Relaxed structures from a DFT study of gaseous MoSF; name: fluorosulfidomolybdenum

They can include metastable forms and fragments. An ion may have rearranged or come apart. Learned potentials proposed many of the starting structures.

The neutral form of MoSF (1 F, 1 Mo and 1 S atoms, quartet), relaxed in ωB97X-D3(BJ):
3
pbc="F F F"
Mo -0.146 -0.406 0.102
S 1.829 0.06 0.586
F -1.683 0.346 -0.689

The cation of MoSF (1 F, 1 Mo and 1 S atoms, charge +1, triplet), relaxed in ωB97X-D3(BJ):
3
pbc="F F F"
Mo -0.311 -0.469 0.394
S 1.643 0.066 0.43
F -1.333 0.403 -0.824

The anion of MoSF (1 F, 1 Mo and 1 S atoms, charge -1, quintet), relaxed in ωB97X-D3(BJ):
3
pbc="F F F"
Mo -0.159 -0.511 0.123
S 1.88 0.149 0.573
F -1.721 0.363 -0.697
